Relaxed surfaces of Sr2Si3O8 (P21/c)

Miller indices refer to the conventional cell with roughly a = 14.0 Å, b = 4.6 Å, c = 13.5 Å, beta = 121.8°. A slab's termination, or an adsorbate's site, needn't be the most stable one. Unless it was free, the lattice is the bulk crystal's, which may come from another functional.

A (001) slab (32 O, 12 Si and 8 Sr atoms), relaxed in r2SCAN:
52
Lattice="4.5893 0 0 0 14.0183 0 0 0 27.7998" pbc="T T F"
Sr 3.433 5.254 8.23
O 3.547 3.019 8.394
O 1.176 5.748 8.938
O 1.609 1.67 9.592
Si 3.15 2.151 9.644
Sr 3.522 12.187 9.595
O 3.308 9.856 9.941
O 3.913 0.718 9.953
O 1.254 13.011 10.071
Si 0.89 0.517 10.491
Si 0.867 5.96 10.493
O 3.856 5.571 10.693
O 1.139 7.467 10.965
O 3.357 2.985 11.07
O 1.56 4.897 11.528
Si 3.209 9.977 11.512
Si 3.131 4.474 11.703
O 3.596 11.488 11.963
O 1.011 0.716 12.074
O 1.689 9.762 12.166
Si 0.928 8.32 12.34
O 3.957 8.802 12.429
Sr 1.291 12.363 12.848
O 3.51 4.424 13.23
Sr 3.546 1.703 13.397
O 1.299 7.488 13.636
O 3.29 13.412 14.163
Sr 1.044 5.18 14.403
O 1.079 2.458 14.569
Sr 3.298 8.537 14.952
O 0.632 12.098 15.37
Si 3.662 12.581 15.46
O 2.901 11.139 15.634
O 3.578 6.166 15.726
O 0.993 9.413 15.836
Si 1.458 2.408 16.097
O 3.03 1.985 16.271
Si 1.38 10.923 16.288
O 1.232 3.898 16.729
O 3.45 13.434 16.835
O 0.733 1.311 17.107
Si 3.722 0.923 17.307
Si 3.699 6.366 17.309
O 3.335 7.89 17.729
O 0.677 6.164 17.847
O 1.281 11.044 17.859
Si 1.439 4.731 18.155
O 2.98 5.212 18.208
Sr 1.067 8.713 18.205
O 3.413 1.134 18.862
O 1.043 3.863 19.405
Sr 1.156 1.628 19.569

A (100) slab (32 O, 12 Si and 8 Sr atoms), relaxed in r2SCAN with the first 20 atoms held:
52
Lattice="4.5893 0 0 0 13.4754 0 0 0 26.8636" pbc="T T F"
O 3.332 5.182 11.531
O 3.552 11.92 11.531
Sr 3.548 2.544 11.746
Sr 3.336 9.282 11.746
O 1.118 1.881 12.967
O 1.177 8.619 12.967
Si 3.096 5.498 13.125
Si 3.788 12.236 13.125
O 1.518 5.865 13.369
O 0.777 12.602 13.369
O 3.072 0.187 13.495
O 3.812 6.925 13.495
Si 1.493 0.554 13.739
Si 0.801 7.291 13.739
O 3.472 4.17 13.896
O 3.412 10.908 13.896
Sr 1.041 3.507 15.118
Sr 1.253 10.245 15.118
O 1.258 0.869 15.332
O 1.037 7.607 15.332
O 1.242 3.359 7.803
O 1.053 10.097 7.803
Sr 1.309 1.223 8.762
Sr 0.986 7.961 8.762
Si 0.856 4.114 9.127
O 3.921 4.741 9.063
Si 1.438 10.852 9.127
O 2.963 11.479 9.063
O 1.595 5.581 9.513
O 0.7 12.319 9.513
O 3.447 0.613 9.891
O 3.437 7.351 9.891
Si 3.134 5.776 10.008
Si 3.75 12.514 10.008
O 1.02 3.082 10.375
O 1.274 9.819 10.375
O 3.569 2.97 16.488
O 3.315 9.708 16.488
Si 1.455 0.275 16.855
Si 0.839 7.013 16.855
O 1.143 5.439 16.972
O 1.152 12.176 16.972
O 2.994 0.47 17.351
O 3.89 7.208 17.351
Si 3.733 1.937 17.737
Si 3.151 8.675 17.737
O 0.668 1.311 17.801
O 1.627 8.048 17.801
Sr 3.28 4.828 18.101
Sr 3.604 11.566 18.101
O 3.347 2.692 19.061
O 3.537 9.43 19.061
